Relaxed structures from a DFT study of the reaction HfCl4 → HfCl3* + Cl* (dissociative adsorption) on bare wurtzite ZnO(10-10)

They can include metastable forms and reference structures, such as a clean host or a free molecule. Learned potentials proposed many of the starting structures, and made any amorphous part.

A slab (Cl4HfO64Zn64), relaxed in r2SCAN+rVV10 with the first 64 atoms held:
133
Lattice="12.9027 0 0 0 10.3924 0 0 0 25" pbc="T T F"
O 1.611 1.972 6
O 4.837 1.972 6
O 8.062 1.972 6
O 11.288 1.972 6
O 1.611 7.168 6
O 4.837 7.168 6
O 8.062 7.168 6
O 11.288 7.168 6
Zn 1.607 0.163 6.344
Zn 4.833 0.163 6.344
Zn 8.059 0.163 6.344
Zn 11.284 0.163 6.344
Zn 1.607 5.359 6.344
Zn 4.833 5.359 6.344
Zn 8.059 5.359 6.344
Zn 11.284 5.359 6.344
Zn 3.224 2.578 6.815
Zn 6.45 2.578 6.815
Zn 9.676 2.578 6.815
Zn 12.901 2.578 6.815
Zn 3.224 7.774 6.815
Zn 6.45 7.774 6.815
Zn 9.676 7.774 6.815
Zn 12.901 7.774 6.815
O 3.22 4.541 6.964
O 6.446 4.541 6.964
O 9.672 4.541 6.964
O 12.897 4.541 6.964
O 3.22 9.737 6.964
O 6.446 9.737 6.964
O 9.672 9.737 6.964
O 12.897 9.737 6.964
O 0.003 1.941 8.765
O 3.228 1.941 8.765
O 6.454 1.941 8.765
O 9.68 1.941 8.765
O 0.003 7.137 8.765
O 3.228 7.137 8.765
O 6.454 7.137 8.765
O 9.68 7.137 8.765
Zn -0.001 5.179 8.878
Zn 3.225 5.179 8.878
Zn 6.45 5.179 8.878
Zn 9.676 5.179 8.878
Zn -0.001 10.376 8.878
Zn 3.225 10.376 8.878
Zn 6.45 10.376 8.878
Zn 9.676 10.376 8.878
Zn 1.616 2.556 9.675
Zn 4.841 2.556 9.675
Zn 8.067 2.556 9.675
Zn 11.293 2.556 9.675
Zn 1.616 7.752 9.675
Zn 4.841 7.752 9.675
Zn 8.067 7.752 9.675
Zn 11.293 7.752 9.675
O 1.612 4.53 9.758
O 4.838 4.53 9.758
O 8.064 4.53 9.758
O 11.289 4.53 9.758
O 1.612 9.726 9.758
O 4.838 9.726 9.758
O 8.064 9.726 9.758
O 11.289 9.726 9.758
O 1.623 7.138 11.534
O 4.862 7.135 11.546
O 1.585 1.948 11.6
O 4.818 1.936 11.574
O 8.09 1.942 11.572
O 11.302 1.947 11.605
Zn 1.665 5.186 11.638
Zn 4.845 5.161 11.647
Zn 8.046 5.188 11.642
Zn 11.258 5.205 11.63
O 8.062 7.169 11.611
O 11.288 7.166 11.584
Zn 1.704 10.375 11.56
Zn 11.2 10.364 11.574
Zn 4.853 10.352 11.66
Zn 8.048 10.352 11.651
Zn 12.898 2.746 12.295
O 0.006 9.653 12.255
Zn 3.245 7.794 12.437
Zn 3.216 2.571 12.535
Zn 6.451 2.579 12.452
Zn 9.678 2.625 12.514
O 3.237 4.515 12.527
O 0 4.615 12.536
O 9.671 4.582 12.546
Zn 0.037 7.672 12.519
Zn 9.686 7.781 12.525
O 6.455 4.541 12.556
Zn 6.413 7.763 12.553
O 6.455 9.729 12.561
O 3.21 9.766 12.571
O 9.679 9.754 12.578
Zn 0.041 0.127 13.851
O 3.206 7.141 14.231
O 3.147 1.892 14.408
O 6.461 1.907 14.358
O 9.713 1.979 14.394
O 0.079 7.176 14.428
Zn 9.659 0.024 14.487
Zn 0.022 5.166 14.525
Zn 3.233 5.195 14.476
Zn 6.419 5.189 14.523
Zn 9.695 5.211 14.498
O 6.372 7.167 14.481
O 9.758 7.219 14.472
Zn 3.191 10.32 14.522
Zn 6.435 10.313 14.532
O 0.002 1.709 14.966
Zn 4.812 2.673 14.973
Zn 8.052 2.771 14.973
Zn 8.038 7.909 15.03
O 11.469 9.866 15.128
O 1.63 4.53 15.257
O 4.821 4.491 15.27
O 8.071 4.593 15.275
O 11.299 4.57 15.27
Zn 11.389 7.884 15.254
O 4.801 9.729 15.274
O 8.101 9.744 15.309
O 1.378 9.758 15.273
Zn 11.209 2.727 15.442
Zn 1.713 7.724 15.369
Zn 4.69 7.838 15.355
Zn 1.699 2.698 15.477
Hf 12.861 0.141 16.473
Cl 3.142 7.482 17.158
Cl 11.077 1.599 17.527
Cl 12.34 8.333 17.544
Cl 1.716 1.554 17.585
